Relaxed structures from a DFT study of the aqueous equilibrium [Ce(C6H4O2)(H2O)6]⁺ ⇌ [Ce(C6H4O2)(OH)(H2O)4] + H2O + H⁺; ligand, in any protonation state: catecholate

They can include metastable forms and fragments. Learned potentials proposed many of the starting structures.

A dissolved species (6 C, 1 Ce, 15 H and 8 O atoms, doublet), relaxed in B3LYP-D4 in a continuum of water:
30
pbc="F F F"
Ce 0.065 -1.236 1.433
O -0.721 0.653 0.311
C -0.582 1.537 -0.684
C -1.566 2.517 -0.911
C -1.456 3.456 -1.947
C -0.339 3.426 -2.786
C 0.654 2.458 -2.578
C 0.57 1.504 -1.546
O 1.531 0.585 -1.376
H -2.436 2.528 -0.247
H -2.242 4.202 -2.092
H -0.234 4.148 -3.6
H 1.533 2.423 -3.23
O 2.253 0.062 1.02
O -2.608 -1.066 1.064
O 2.03 -2.967 1.765
O 0.565 -1.788 -1.087
O 0.023 -0.695 3.582
O -0.944 -3.661 1.593
H 2.323 0.867 1.555
H 2.02 0.372 0.068
H -2.335 -0.195 0.692
H -3.117 -0.86 1.864
H 2.893 -2.59 1.53
H 1.963 -3.782 1.243
H 0.972 -0.876 -1.303
H 1.258 -2.442 -1.259
H 0.048 -0.378 4.492
H -1.756 -3.8 1.081
H -0.363 -4.401 1.354

A dissolved species (6 C, 1 Ce, 13 H and 7 O atoms, doublet), relaxed in B3LYP-D4 in a continuum of water:
27
pbc="F F F"
Ce 0.374 -1.373 1.129
O 1.121 0.841 0.651
C 0.89 1.319 -0.577
C 1.063 2.667 -0.928
C 0.805 3.114 -2.236
C 0.368 2.212 -3.207
C 0.187 0.857 -2.875
C 0.439 0.391 -1.577
O 0.284 -0.886 -1.208
H 1.406 3.366 -0.159
H 0.947 4.17 -2.485
H 0.164 2.551 -4.227
H -0.156 0.141 -3.629
O -1.072 -2.605 3.001
O -1.926 0.045 1.095
O 0.756 0.248 3.238
O 2.311 -2.526 1.268
O -1.164 -2.969 -0.401
H -1.826 0.798 0.489
H -1.307 -3.524 2.796
H -0.98 -2.312 -1.107
H 3.191 -2.466 0.873
H 0.889 0.972 2.593
H -1.916 -2.175 3.216
H -2.113 -2.894 -0.218
H -0.046 0.483 3.729
H -2.689 -0.445 0.753

A dissolved species (6 C, 1 Ce, 9 H and 5 O atoms, doublet), relaxed in B3LYP-D4 in a continuum of water:
21
pbc="F F F"
Ce -1.63 0.421 -1.222
O 0.61 -0.242 -1.098
C 1.261 -0.053 0.058
C 2.593 -0.435 0.27
C 3.22 -0.21 1.509
C 2.515 0.403 2.547
C 1.177 0.793 2.352
C 0.535 0.577 1.125
O -0.736 0.925 0.879
H 3.137 -0.914 -0.55
H 4.26 -0.516 1.653
H 2.996 0.58 3.513
H 0.616 1.273 3.16
O -3.991 -0.329 -0.335
O -1.665 -1.663 -2.801
O -1.601 2.353 -2.383
H -4.049 -1.168 0.151
H -4.716 -0.36 -0.98
H -2.523 -2.069 -3.006
H -1.088 -2.401 -2.545
H -0.919 3.034 -2.294

A dissolved species (6 C, 1 Ce, 15 H and 8 O atoms, doublet), relaxed in B3LYP-D4 in a continuum of water:
30
pbc="F F F"
Ce -1.681 -0.524 0.032
O 0.24 0.058 -0.989
C 1.527 0.426 -0.956
C 2.238 0.646 -2.149
C 3.587 1.031 -2.148
C 4.25 1.205 -0.931
C 3.559 0.99 0.271
C 2.205 0.602 0.301
O 1.568 0.398 1.46
H 1.705 0.506 -3.094
H 4.108 1.193 -3.096
H 5.301 1.505 -0.908
H 4.07 1.122 1.23
O -3.499 1.54 -0.061
O -0.828 1.315 1.66
O 0.155 -1.764 1.441
O -1.997 -3.081 -0.327
O -3.227 -1.13 2.082
O -3.041 -0.327 -1.85
H -0.084 -2 2.35
H -3.426 -0.385 2.672
H -0.899 2.213 1.306
H -3.072 2.398 -0.208
H -2.678 -0.256 -2.745
H -1.69 -3.662 0.387
H -2.888 -3.394 -0.549
H -2.899 -1.831 2.668
H -3.548 1.108 -0.955
H 0.162 1.062 1.596
H 0.785 -0.964 1.51

A dissolved species (6 C, 1 Ce, 11 H and 6 O atoms, doublet), relaxed in B3LYP-D4 in a continuum of water:
24
pbc="F F F"
Ce 1.172 1.173 0.433
O -0.189 0.406 -1.33
C -1.193 -0.432 -1.045
C -2.087 -0.929 -2.005
C -3.122 -1.81 -1.643
C -3.269 -2.201 -0.31
C -2.383 -1.712 0.667
C -1.347 -0.831 0.326
O -0.476 -0.33 1.211
H -1.962 -0.617 -3.047
H -3.807 -2.185 -2.408
H -4.071 -2.887 -0.021
H -2.491 -2.012 1.714
O 0.351 3.247 0.805
O 3.758 0.597 0.767
O 1.652 0.828 3.035
O 2.452 1.912 -1.764
H 2.185 1.438 -2.568
H -0.597 3.438 0.837
H 3.97 -0.075 1.434
H 1.206 0.044 3.393
H 4.248 0.33 -0.026
H 2.58 0.734 3.305
H 3.422 1.876 -1.759

A dissolved species (6 C, 1 Ce, 11 H and 6 O atoms, doublet), relaxed in B3LYP-D4 in a continuum of water:
24
pbc="F F F"
Ce 1.245 1.256 0.416
O -0.187 0.535 -1.293
C -1.164 -0.336 -1.012
C -2.065 -0.826 -1.967
C -3.073 -1.741 -1.609
C -3.184 -2.172 -0.286
C -2.288 -1.692 0.687
C -1.277 -0.78 0.349
O -0.395 -0.289 1.227
H -1.97 -0.482 -3.002
H -3.766 -2.11 -2.371
H -3.965 -2.882 0.001
H -2.367 -2.024 1.726
O 0.459 3.286 1.016
O 3.742 0.459 0.723
O 1.485 0.518 2.974
O 2.469 2.148 -1.751
H 2.22 1.704 -2.577
H -0.485 3.492 1.077
H 3.908 -0.194 1.422
H 2.264 -0.013 3.201
H 4.198 0.113 -0.061
H 0.756 -0.124 2.863
H 3.439 2.155 -1.749

A dissolved species (6 C, 1 Ce, 15 H and 8 O atoms, doublet), relaxed in B3LYP-D4 in a continuum of water:
30
pbc="F F F"
Ce 0.823 0.829 -1.164
O -2.313 1.054 1.163
C -2.242 -0.308 1.123
C -2.75 -1.041 2.199
C -2.734 -2.444 2.195
C -2.2 -3.121 1.096
C -1.692 -2.395 0.01
C -1.705 -0.983 -0.014
O -1.218 -0.296 -1.043
H -3.159 -0.493 3.053
H -3.134 -2.995 3.049
H -2.179 -4.214 1.075
H -1.291 -2.915 -0.866
O 2.384 1.563 0.876
O -0.488 2.515 -0.025
O 1.343 3.56 -1.695
O 3.392 0.411 -1.759
O 0.662 0.837 -3.425
O 1.459 -1.443 0.026
H 0.652 -1.952 0.224
H 1.876 1.924 1.619
H -1.614 1.524 0.597
H 3.533 -0.145 -2.54
H 1.14 1.416 -4.034
H 2.098 3.867 -1.17
H 2.017 -2.045 -0.492
H 3.983 0.049 -1.081
H 0.588 3.517 -1.053
H -0.134 2.886 0.796
H 2.903 0.838 1.259

A dissolved species (6 C, 1 Ce, 9 H and 5 O atoms, doublet), relaxed in B3LYP-D4 in a continuum of water:
21
pbc="F F F"
Ce 0.36 0.003 -2.052
O -1.332 -0.422 -0.497
C -0.997 -0.496 0.799
C -1.919 -0.724 1.83
C -1.5 -0.792 3.172
C -0.15 -0.631 3.49
C 0.789 -0.401 2.468
C 0.39 -0.329 1.126
O 1.237 -0.11 0.11
H -2.975 -0.849 1.571
H -2.236 -0.971 3.961
H 0.183 -0.684 4.53
H 1.85 -0.273 2.707
O 0.669 -2.013 -3.009
O 2.608 1.273 -2.479
O -1.059 1.827 -3.306
H 0.555 -2.863 -2.559
H 2.896 1.92 -1.816
H -1.528 2.465 -2.745
H -0.592 2.365 -3.965
H 2.752 1.704 -3.337

A dissolved species (6 C, 1 Ce, 15 H and 8 O atoms, doublet), relaxed in B3LYP-D4 in a continuum of water:
30
pbc="F F F"
Ce -1.616 1.054 -0.101
O -0.146 -0.642 0.403
C 1.055 -1.22 0.302
C 1.474 -2.183 1.238
C 2.727 -2.808 1.152
C 3.593 -2.471 0.109
C 3.198 -1.511 -0.835
C 1.948 -0.867 -0.772
O 1.599 0.06 -1.675
H 0.786 -2.438 2.05
H 3.017 -3.552 1.899
H 4.574 -2.947 0.023
H 3.869 -1.237 -1.655
O -0.864 0.162 -2.405
O -0.654 2.212 2.087
O -3.371 0.684 1.823
O 0.743 2.162 -0.455
O -2.333 3.066 -0.803
O -3.678 -0.2 -1.135
H -0.925 0.773 -3.154
H 0.133 0.066 -2.188
H 0.229 2.458 1.763
H -0.492 1.598 2.82
H -3.184 1.19 2.63
H -3.47 -0.234 2.12
H 1.172 1.386 -0.961
H 0.737 2.914 -1.066
H -2.243 3.966 -1.138
H -3.471 -1.052 -1.552
H -4.407 -0.388 -0.523

A dissolved species (6 C, 1 Ce, 13 H and 7 O atoms, doublet), relaxed in B3LYP-D4 in a continuum of water:
27
pbc="F F F"
Ce -1.742 -0.042 -0.247
O 0.071 -1.4 0.504
C 1.305 -1.094 0.082
C 2.462 -1.736 0.546
C 3.734 -1.376 0.066
C 3.857 -0.363 -0.888
C 2.708 0.293 -1.365
C 1.431 -0.052 -0.897
O 0.306 0.54 -1.318
H 2.355 -2.529 1.294
H 4.622 -1.891 0.443
H 4.842 -0.077 -1.267
H 2.793 1.088 -2.113
O -0.674 1.704 1.526
O -2.116 -1.298 2.082
O -3.855 1.175 0.801
O -2.773 -1.314 -1.81
O -1.743 2.235 -1.684
H -0.78 2.107 -1.801
H -0.784 1.439 2.453
H -2.745 -2.036 2.107
H -2.483 -1.932 -2.495
H -3.663 1.741 1.566
H 0.287 1.742 1.394
H -1.233 -1.707 1.979
H -1.832 3.039 -1.148
H -4.35 1.743 0.189

A dissolved species (6 C, 1 Ce, 13 H and 7 O atoms, doublet), relaxed in B3LYP-D4 in a continuum of water:
27
pbc="F F F"
Ce -0.363 -1.315 -1.534
O 1.097 -0.389 -0.016
C 1.265 0.298 1.108
C 2.554 0.558 1.621
C 2.748 1.303 2.789
C 1.648 1.812 3.486
C 0.357 1.559 3.004
C 0.153 0.812 1.841
O -1.132 0.63 1.388
H 3.41 0.165 1.066
H 3.764 1.486 3.15
H 1.787 2.397 4.398
H -0.52 1.941 3.533
O -1.591 -1.703 0.433
O -2.765 -1.577 -2.603
O -1.274 1.221 -1.305
O 0.603 -3.259 -2.091
O 0.018 -0.185 -3.901
H -1.32 1.221 -0.319
H -2.533 -1.925 0.45
H 1.135 -4.063 -2.11
H -3.491 -1.214 -2.069
H -0.01 0.785 -3.902
H -2.877 -1.181 -3.482
H 0.826 -0.414 -4.387
H -2.184 1.369 -1.606
H -1.305 -0.332 1.058

A dissolved species (6 C, 1 Ce, 17 H and 9 O atoms, doublet), relaxed in B3LYP-D4 in a continuum of water:
33
pbc="F F F"
Ce -0.11 0.444 1.661
O 1.416 1.482 -1.837
C 0.683 0.444 -2.336
C 1.119 -0.179 -3.51
C 0.391 -1.225 -4.09
C -0.789 -1.66 -3.48
C -1.235 -1.044 -2.305
C -0.531 0.025 -1.711
O -0.964 0.622 -0.604
H 2.049 0.173 -3.967
H 0.751 -1.696 -5.008
H -1.367 -2.48 -3.914
H -2.161 -1.37 -1.824
O 1.452 1.945 0.738
O -0.173 1.105 3.901
O 1.358 -1.399 0.41
O -0.816 3.141 1.455
O -2.802 0.467 1.254
O 1.926 -0.374 3.356
O -0.898 -1.993 2.341
H -0.257 2.012 4.226
H 1.822 -1.283 3.674
H 2.371 1.993 1.036
H -2.472 0.415 0.323
H 2.301 -1.17 0.424
H -0.491 -2.647 1.751
H -1.366 3.297 0.673
H 1.331 1.613 -0.836
H -3.226 -0.387 1.43
H 1.12 -1.399 -0.533
H 1.312 0.176 3.911
H 0.111 3.108 1.114
H -1.853 -2.156 2.277

A dissolved species (6 C, 1 Ce, 15 H and 8 O atoms, doublet), relaxed in B3LYP-D4 in a continuum of water:
30
pbc="F F F"
Ce -1.453 0.471 -0.63
O 0.874 0.52 -1.166
C 1.765 -0.172 -0.444
C 3.147 -0.121 -0.69
C 4.051 -0.862 0.088
C 3.578 -1.667 1.128
C 2.199 -1.729 1.389
C 1.281 -0.996 0.624
O -0.046 -1.025 0.85
H 3.507 0.512 -1.507
H 5.122 -0.805 -0.123
H 4.273 -2.248 1.739
H 1.815 -2.355 2.201
O -3.189 2.248 0.269
O -0.863 1.169 2.129
O -3.293 -0.816 0.747
O -1.225 -2.139 -1.261
O -0.215 2.913 -0.888
O -2.254 0.606 -2.724
H -2.102 0.176 -3.576
H -0.429 0.3 1.926
H -3.388 -1.759 0.542
H -0.402 3.367 -1.723
H -3.268 3.059 -0.257
H -2.017 -2.689 -1.163
H -2.902 2.545 1.148
H -4.192 -0.454 0.7
H 0.534 2.301 -1.082
H -0.768 -2.162 -0.386
H -0.139 1.813 2.143

A dissolved species (6 C, 1 Ce, 11 H and 6 O atoms, doublet), relaxed in B3LYP-D4 in a continuum of water:
24
pbc="F F F"
Ce -1.626 0.088 -0.708
O 0.353 1.309 -0.408
C 1.425 0.699 0.116
C 2.645 1.347 0.359
C 3.735 0.653 0.916
C 3.609 -0.7 1.236
C 2.394 -1.367 0.999
C 1.298 -0.693 0.444
O 0.117 -1.272 0.196
H 2.734 2.408 0.106
H 4.676 1.179 1.098
H 4.451 -1.246 1.671
H 2.285 -2.428 1.246
O -2.234 -2.487 -0.178
O -1.663 -0.306 -2.929
O -3.849 0.121 0.729
O -2.526 2.573 -0.758
H -4.039 -0.669 1.26
H -1.294 -2.623 0.055
H -0.863 -0.382 -3.469
H -1.903 3.222 -1.123
H -2.385 -3.032 -0.965
H -3.976 0.87 1.332
H -3.362 2.735 -1.224

A dissolved species (6 C, 1 Ce, 17 H and 9 O atoms, doublet), relaxed in B3LYP-D4 in a continuum of water:
33
pbc="F F F"
Ce 0.186 -1.453 0.022
O -0.369 0.613 0.799
C -0.493 1.922 0.555
C -0.37 2.861 1.596
C -0.503 4.239 1.375
C -0.764 4.705 0.084
C -0.888 3.788 -0.97
C -0.756 2.399 -0.777
O -0.865 1.546 -1.805
H -0.167 2.48 2.603
H -0.401 4.938 2.21
H -0.873 5.776 -0.11
H -1.091 4.142 -1.986
O -0.863 -3.862 -0.848
O -1.894 -0.777 -1.376
O 2.437 -0.572 1.023
O 1.091 -0.11 -1.982
O -1.8 -2.059 1.622
O 0.944 -3.52 1.029
O 2.396 -2.904 -1.057
H 2.086 -3.402 -0.253
H -0.248 -4.141 -0.122
H -2.164 -1.298 2.102
H 1.12 -3.709 1.96
H 3.063 -1.239 1.347
H 1.951 0.313 -1.839
H -1.586 0.178 -1.57
H -0.464 -4.195 -1.666
H 2.127 -3.447 -1.813
H -2.002 -1.208 -2.237
H -1.58 -2.711 2.307
H 0.392 0.636 -1.967
H 2.347 0.07 1.745

A dissolved species (6 C, 1 Ce, 15 H and 8 O atoms, doublet), relaxed in B3LYP-D4 in a continuum of water:
30
pbc="F F F"
Ce -1.139 1.695 0.4
O 1.664 0.007 -1.638
C 1.127 -1.229 -1.319
C 1.919 -2.372 -1.266
C 1.36 -3.607 -0.904
C 0 -3.673 -0.591
C -0.795 -2.522 -0.648
C -0.266 -1.264 -1.023
O -1.007 -0.174 -1.084
H 2.983 -2.289 -1.506
H 1.989 -4.499 -0.866
H -0.451 -4.626 -0.302
H -1.863 -2.574 -0.418
O 0.311 2.489 -1.758
O -1.654 3.931 0.025
O -0.894 -0.497 2.022
O 1.499 1.325 0.877
O -0.654 2.464 2.901
O -3.363 1.319 0.813
H 1.994 2.157 0.916
H 0.759 1.638 -1.942
H -2.449 4.274 0.459
H -0.718 -1.266 1.452
H -3.674 0.434 1.053
H 0.292 2.452 3.116
H 2.579 -0.089 -1.946
H -0.934 3.379 3.064
H 1.763 0.913 0.028
H -0.128 -0.451 2.614
H -0.25 2.656 -2.53

A dissolved species (6 C, 1 Ce, 11 H and 6 O atoms, doublet), relaxed in B3LYP-D4 in a continuum of water:
24
pbc="F F F"
Ce 1.243 1.249 0.408
O -0.165 0.496 -1.306
C -1.154 -0.361 -1.019
C -2.047 -0.864 -1.975
C -3.068 -1.761 -1.61
C -3.201 -2.16 -0.279
C -2.313 -1.668 0.694
C -1.288 -0.774 0.35
O -0.414 -0.271 1.229
H -1.935 -0.544 -3.016
H -3.754 -2.14 -2.373
H -3.993 -2.856 0.013
H -2.409 -1.975 1.74
O 0.446 3.277 1.001
O 3.728 0.395 0.697
O 1.491 0.523 2.967
O 2.439 2.194 -1.748
H 2.449 1.603 -2.518
H -0.499 3.476 1.07
H 3.882 -0.292 1.364
H 2.267 -0.013 3.193
H 4.186 0.083 -0.1
H 0.755 -0.113 2.869
H 3.356 2.496 -1.649

A dissolved species (6 C, 1 Ce, 11 H and 6 O atoms, doublet), relaxed in B3LYP-D4 in a continuum of water:
24
pbc="F F F"
Ce 1.251 1.255 0.416
O -0.181 0.531 -1.292
C -1.161 -0.336 -1.008
C -2.065 -0.827 -1.961
C -3.072 -1.741 -1.601
C -3.183 -2.168 -0.277
C -2.287 -1.687 0.694
C -1.275 -0.777 0.354
O -0.392 -0.284 1.231
H -1.972 -0.482 -2.996
H -3.762 -2.114 -2.363
H -3.964 -2.878 0.011
H -2.368 -2.014 1.736
O 0.455 3.284 1.008
O 3.75 0.461 0.719
O 1.493 0.515 2.973
O 2.507 2.156 -1.73
H 2.108 1.899 -2.577
H -0.49 3.485 1.063
H 3.918 -0.189 1.421
H 2.271 -0.019 3.2
H 4.207 0.113 -0.063
H 0.762 -0.124 2.861
H 3.449 1.942 -1.818

A dissolved species with 12 outer waters (6 C, 1 Ce, 37 H and 19 O atoms, doublet), relaxed in B3LYP-D4 in a continuum of water:
63
pbc="F F F"
Ce 0.374 -0.157 0.483
O 1.458 1.97 0.027
C 1.694 2.307 -1.248
C 2.331 3.5 -1.621
C 2.515 3.829 -2.976
C 2.057 2.963 -3.971
C 1.42 1.761 -3.617
C 1.235 1.414 -2.269
O 0.632 0.285 -1.877
H 2.676 4.176 -0.833
H 3.013 4.765 -3.243
H 2.193 3.213 -5.027
H 1.062 1.073 -4.388
O -0.692 -1.648 2.448
O -2.222 0.612 0.639
O 0.914 1.181 2.72
O 2.231 -1.337 0.645
O -1.039 -2.082 -0.766
H -2.574 0.978 -0.212
H -0.201 -2.488 2.617
H -1.325 -1.669 -1.616
H 2.982 -1.95 0.695
H 1.488 1.881 2.372
H -0.864 -1.202 3.312
H -1.857 -2.192 -0.234
H 0.07 1.631 2.928
H -2.72 -0.218 0.802
O -3.017 -1.986 1.155
H -2.253 -2.001 1.788
H -3.727 -2.513 1.549
O -1.563 -0.523 -2.989
H -2.199 0.15 -2.661
H -0.674 -0.172 -2.659
O -3.002 1.566 -1.779
H -2.427 2.378 -1.826
H -3.911 1.87 -1.924
O -1.465 -0.168 4.61
H -1.609 0.655 4.088
H -0.77 0.059 5.246
O -1.765 2.026 2.876
H -2.087 1.559 2.061
H -2.481 2.61 3.168
O 4.415 -3.264 0.92
H 5.258 -2.833 1.125
H 4.079 -3.591 1.791
O 0.641 -4.041 2.504
H 0.598 -4.182 1.519
H 0.12 -4.761 2.89
O -0.364 3.742 0.838
H -0.882 3.299 1.534
H 0.355 3.085 0.614
O 0.547 -4.254 -0.198
H 0.11 -5.055 -0.525
H -0.025 -3.507 -0.498
O -1.309 3.654 -1.749
H -1.041 3.721 -0.797
H -0.507 3.332 -2.194
O -1.389 -0.302 -5.717
H -1.483 -0.404 -4.736
H -2.019 -0.936 -6.091
O 3.279 -4.167 3.265
H 3.398 -3.52 3.977
H 2.318 -4.118 3.034

A dissolved species with 12 outer waters (6 C, 1 Ce, 37 H and 19 O atoms, doublet), relaxed in B3LYP-D4 in a continuum of water:
63
pbc="F F F"
Ce 0.354 -0.612 0.708
O 1.096 1.647 0.178
C 1.004 2.048 -1.101
C 1.115 3.392 -1.489
C 1.003 3.763 -2.842
C 0.781 2.786 -3.813
C 0.663 1.436 -3.439
C 0.765 1.048 -2.095
O 0.643 -0.221 -1.687
H 1.292 4.147 -0.717
H 1.091 4.815 -3.123
H 0.693 3.065 -4.867
H 0.48 0.665 -4.193
O -0.691 -2.405 2.27
O -2.052 0.543 0.304
O 0.012 0.579 3.024
O 2.39 -1.612 0.943
O -0.903 -2.297 -0.953
H -2.104 1.36 -0.244
H -0.399 -3.346 2.176
H -0.693 -1.665 -1.668
H 3.166 -1.216 0.505
H 0.164 1.546 2.866
H -1.67 -2.419 2.351
H -1.874 -2.212 -0.794
H -0.954 0.519 3.19
H -2.658 -0.121 -0.093
O -2.79 0.49 2.909
H -2.617 0.665 1.949
H -3.349 1.217 3.221
O 4.57 -0.174 -0.41
H 5.468 -0.388 -0.118
H 4.316 0.629 0.109
O -3.492 -1.749 -0.293
H -4.312 -1.961 -0.761
H -3.64 -1.969 0.66
O 0.296 -4.933 2.022
H -0.274 -5.514 1.496
H 1.073 -4.724 1.429
O -3.456 -2.092 2.405
H -4.072 -2.546 2.998
H -3.382 -1.161 2.731
O 0.386 3.18 2.242
H 0.663 2.727 1.399
H -0.525 3.501 2.061
O -2.05 2.966 -1
H -2.65 3.196 -1.725
H -1.148 3.139 -1.334
O 3.62 1.985 1
H 2.663 1.873 0.74
H 3.645 1.785 1.947
O 2.35 -4.214 0.444
H 1.929 -4.263 -0.445
H 2.399 -3.225 0.634
O 2.209 -1.915 -3.003
H 2.068 -1.76 -3.948
H 1.616 -1.255 -2.538
O 0.967 -4.159 -1.984
H 1.452 -3.424 -2.433
H 0.188 -3.702 -1.605
O -2.231 3.95 1.589
H -2.37 4.909 1.577
H -2.235 3.682 0.641

A dissolved species with 12 outer waters (6 C, 1 Ce, 35 H and 18 O atoms, doublet), relaxed in B3LYP-D4 in a continuum of water:
60
pbc="F F F"
Ce -0.437 0.596 0.344
O -1.258 -0.985 -1.296
C -2.29 -1.784 -0.947
C -2.843 -2.735 -1.812
C -3.904 -3.554 -1.391
C -4.413 -3.421 -0.097
C -3.87 -2.467 0.78
C -2.813 -1.638 0.374
O -2.256 -0.712 1.166
H -2.431 -2.831 -2.821
H -4.325 -4.293 -2.078
H -5.238 -4.056 0.239
H -4.264 -2.353 1.794
O -1.628 2.528 0.132
O 1.961 -0.51 0.55
O 0.003 0.779 2.902
O 0.778 1.396 -1.849
H 0.212 1.134 -2.611
H -2.004 2.701 -0.753
H 1.915 -1.497 0.589
H 0.966 0.865 3.039
H 2.512 -0.295 -0.241
H -0.266 -0.109 3.251
H 1.662 0.984 -1.971
O 2.826 1.229 2.41
H 3.532 0.895 2.983
H 2.596 0.491 1.788
O -1.272 0.532 -3.43
H -1.311 0.049 -4.268
H -1.354 -0.148 -2.695
O 3.834 2.634 0.055
H 3.075 3.17 -0.289
H 3.522 2.259 0.904
O 1.714 3.939 -1.113
H 1.082 4.233 -0.407
H 1.308 3.119 -1.468
O -0.062 4.545 0.876
H 0.475 4.219 1.632
H -0.681 3.792 0.63
O 3.352 0.509 -1.55
H 3.683 1.289 -1.029
H 4.101 0.165 -2.059
O 0.73 -2.559 -2.114
H -0.004 -1.931 -1.853
H 1.41 -1.996 -2.512
O -2.653 2.787 -2.622
H -2.189 2.001 -2.995
H -2.253 3.546 -3.072
O -1.187 -1.598 3.447
H -0.73 -2.419 3.153
H -1.688 -1.312 2.633
O -0.075 -3.923 2.388
H 0.451 -4.477 2.984
H 0.533 -3.7 1.643
O 1.627 -3.198 0.345
H 1.307 -3.07 -0.591
H 2.42 -3.752 0.281
O 1.653 3.717 2.942
H 2.085 2.86 2.736
H 2.375 4.363 2.944

A dissolved species with 12 outer waters (6 C, 1 Ce, 35 H and 18 O atoms, doublet), relaxed in B3LYP-D4 in a continuum of water:
60
pbc="F F F"
Ce 0.089 0.394 -0.776
O -1.444 -0.287 -2.468
C -2.471 -1.094 -2.164
C -3.374 -1.594 -3.112
C -4.43 -2.435 -2.722
C -4.59 -2.782 -1.379
C -3.693 -2.289 -0.416
C -2.634 -1.453 -0.792
O -1.746 -0.947 0.084
H -3.243 -1.315 -4.162
H -5.125 -2.815 -3.476
H -5.411 -3.435 -1.071
H -3.805 -2.552 0.64
O -0.27 2.664 -0.456
O 2.372 -0.722 -0.618
O 0.199 0.448 1.844
O 1.238 1.336 -2.972
H 0.813 0.876 -3.74
H -1.104 2.947 -0.034
H 2.809 -0.808 0.27
H 1.035 0.826 2.225
H 3.017 -0.253 -1.2
H 0.093 -0.457 2.197
H 0.96 2.286 -3.025
O 2.545 1.545 2.598
H 2.527 2.155 1.822
H 3.037 0.74 2.314
O -2.944 -1.262 3.807
H -2.733 -0.929 4.692
H -2.918 -0.467 3.223
O -2.931 3.185 0.627
H -3.053 3.871 1.3
H -2.899 2.337 1.132
O 3.472 -0.936 1.842
H 4.391 -1.285 1.907
H 2.888 -1.597 2.292
O 2.182 3.236 0.443
H 1.227 3.11 0.165
H 2.269 4.176 0.658
O -2.592 0.778 1.942
H -1.67 0.969 2.206
H -2.425 0.128 1.201
O -0.195 -0.152 -4.763
H -0.712 0.353 -5.407
H -0.79 -0.252 -3.958
O 3.842 0.737 -2.435
H 2.955 1.065 -2.725
H 4.274 1.504 -2.029
O 0.277 3.862 -2.719
H 0.023 3.498 -1.81
H 0.956 4.532 -2.549
O -0.818 -2.231 2.232
H -1.185 -1.85 1.385
H -1.499 -2.01 2.905
O 1.748 -2.709 3.022
H 0.819 -2.561 2.712
H 1.945 -3.63 2.796
O 6.089 -1.836 1.97
H 6.184 -2.747 1.647
H 6.43 -1.865 2.878

A dissolved species with 12 outer waters (6 C, 1 Ce, 41 H and 21 O atoms, doublet), relaxed in B3LYP-D4 in a continuum of water:
69
pbc="F F F"
Ce -0.982 -0.321 -0.157
O 0.416 -0.757 -2.079
C 1.658 -1.245 -1.9
C 2.44 -1.754 -2.945
C 3.736 -2.235 -2.7
C 4.261 -2.201 -1.405
C 3.49 -1.689 -0.349
C 2.194 -1.213 -0.58
O 1.404 -0.727 0.4
H 2.02 -1.772 -3.955
H 4.331 -2.634 -3.526
H 5.27 -2.574 -1.209
H 3.886 -1.659 0.669
O -2.663 -0.652 -2.058
O -3.324 0.684 0.751
O -0.905 -0.204 2.459
O -1.782 -2.465 0.457
O -0.694 2.279 0.219
O 0.576 -3.242 1.394
O 1.968 1.979 0.054
H -3.421 -0.016 -2.061
H -2.252 -0.641 -2.954
H -3.151 1.303 1.477
H -3.697 -0.137 1.174
H 0.029 -0.269 2.756
H -1.185 0.698 2.725
H -2.018 -3.033 -0.292
H -0.973 2.794 -0.574
H 0.301 2.317 0.201
H -0.373 -3.068 1.115
H 1.001 -2.392 1.142
H 1.868 1.028 0.296
H 2.459 2.416 0.791
O -4.663 1.156 -1.655
H -4.29 1.191 -0.748
H -4.329 1.959 -2.122
O -4.033 -1.755 1.637
H -3.94 -1.886 2.593
H -3.175 -2.103 1.233
O 3.162 3.216 2.192
H 3.091 4.181 2.138
H 2.479 2.938 2.857
O 1.375 -2.96 3.984
H 0.622 -2.929 4.593
H 0.983 -3.164 3.097
O -1.075 3.479 -2.229
H -0.306 2.902 -2.501
H -0.747 4.39 -2.285
O 1.306 2.183 3.891
H 1.475 1.245 3.641
H 0.397 2.366 3.571
O 1.872 -0.379 3.01
H 1.854 -0.544 2.029
H 1.794 -1.263 3.435
O 1.042 1.865 -2.648
H 1.512 2.048 -1.809
H 0.743 0.93 -2.529
O -3.648 3.236 -3.144
H -4.053 4.104 -3.001
H -2.708 3.342 -2.86
O -1.297 2.518 2.835
H -1.993 3.137 3.102
H -1.179 2.622 1.858
O -1.035 -0.846 -4.277
H -0.37 -0.832 -3.528
H -0.874 -0.033 -4.777
O 1.463 -4.852 -0.675
H 1.501 -5.756 -0.332
H 1.156 -4.308 0.09

A dissolved species with 12 outer waters (6 C, 1 Ce, 41 H and 21 O atoms, doublet), relaxed in B3LYP-D4 in a continuum of water:
69
pbc="F F F"
Ce -0.446 -0.462 0.425
O 0.96 -0.124 -1.526
C 2.282 -0.363 -1.428
C 3.149 -0.298 -2.526
C 4.532 -0.49 -2.359
C 5.049 -0.758 -1.088
C 4.186 -0.843 0.017
C 2.805 -0.654 -0.134
O 1.941 -0.717 0.889
H 2.733 -0.076 -3.512
H 5.197 -0.43 -3.224
H 6.123 -0.905 -0.949
H 4.579 -1.054 1.016
O -2.043 0.166 -1.531
O -2.958 -0.689 1.262
O -0.141 -1.038 3.045
O -0.657 -2.792 0.123
O -0.352 1.819 1.703
O 1.306 -3.151 1.988
O 2.188 1.411 2.525
H -2.953 -0.149 -1.424
H -1.686 -0.278 -2.344
H -2.965 -0.699 2.252
H -3.227 -1.594 0.976
H 0.346 -1.89 2.934
H 0.509 -0.421 3.418
H -0.46 -3.129 -0.769
H -0.397 2.553 1.027
H 0.576 1.813 2.064
H 0.576 -3.231 1.317
H 1.774 -2.352 1.644
H 2.174 0.589 1.965
H 2.79 2.028 2.047
O -0.576 3.707 -0.185
H -0.078 3.301 -0.934
H -1.527 3.642 -0.443
O -3.187 -3.246 0.318
H -2.167 -3.141 0.28
H -3.365 -3.936 0.973
O -2.7 -0.478 3.989
H -1.771 -0.76 3.852
H -2.655 0.504 3.935
O -4.139 1.83 1.173
H -3.835 0.904 1.045
H -3.649 2.11 1.977
O -0.586 -1 -3.506
H -0.648 -1.967 -3.333
H 0.112 -0.691 -2.867
O -3.447 -3.963 -2.301
H -3.796 -4.864 -2.374
H -3.449 -3.76 -1.33
O 3.871 3.112 1.123
H 3.754 3.003 0.145
H 3.683 4.047 1.295
O -2.446 2.225 3.368
H -1.613 2.147 2.833
H -2.329 2.997 3.941
O 0.894 2.452 -2.135
H 0.836 1.467 -1.959
H 0.638 2.572 -3.062
O 3.586 2.791 -1.578
H 2.627 2.724 -1.805
H 3.938 1.917 -1.819
O -0.761 -3.666 -2.738
H -1.727 -3.864 -2.643
H -0.401 -4.376 -3.291
O -3.234 3.406 -0.845
H -3.596 2.837 -0.115
H -3.75 4.224 -0.809
